Relaxed structures: Cu10Sn3 with Au on 6 of 20 Cu sites

The cell and atoms relaxed within their starting symmetry. The learned potential PET-MAD chose the sites of any additives.

The crystal (Au6Cu14Sn6), relaxed in r2SCAN:
{"group": "P6_3/m", "cell": {"a": 7.536, "c": 8.2}, "sites": [["Au", "2b", 0, 0, 0], ["Au", "4f", "1/3", "2/3", 0.5705], ["Cu", "2c", "1/3", "2/3", 0.25], ["Cu", "12i", 0.0296, 0.3581, 0.0916], ["Sn", "6h", 0.0159, 0.3134, 0.75]]}
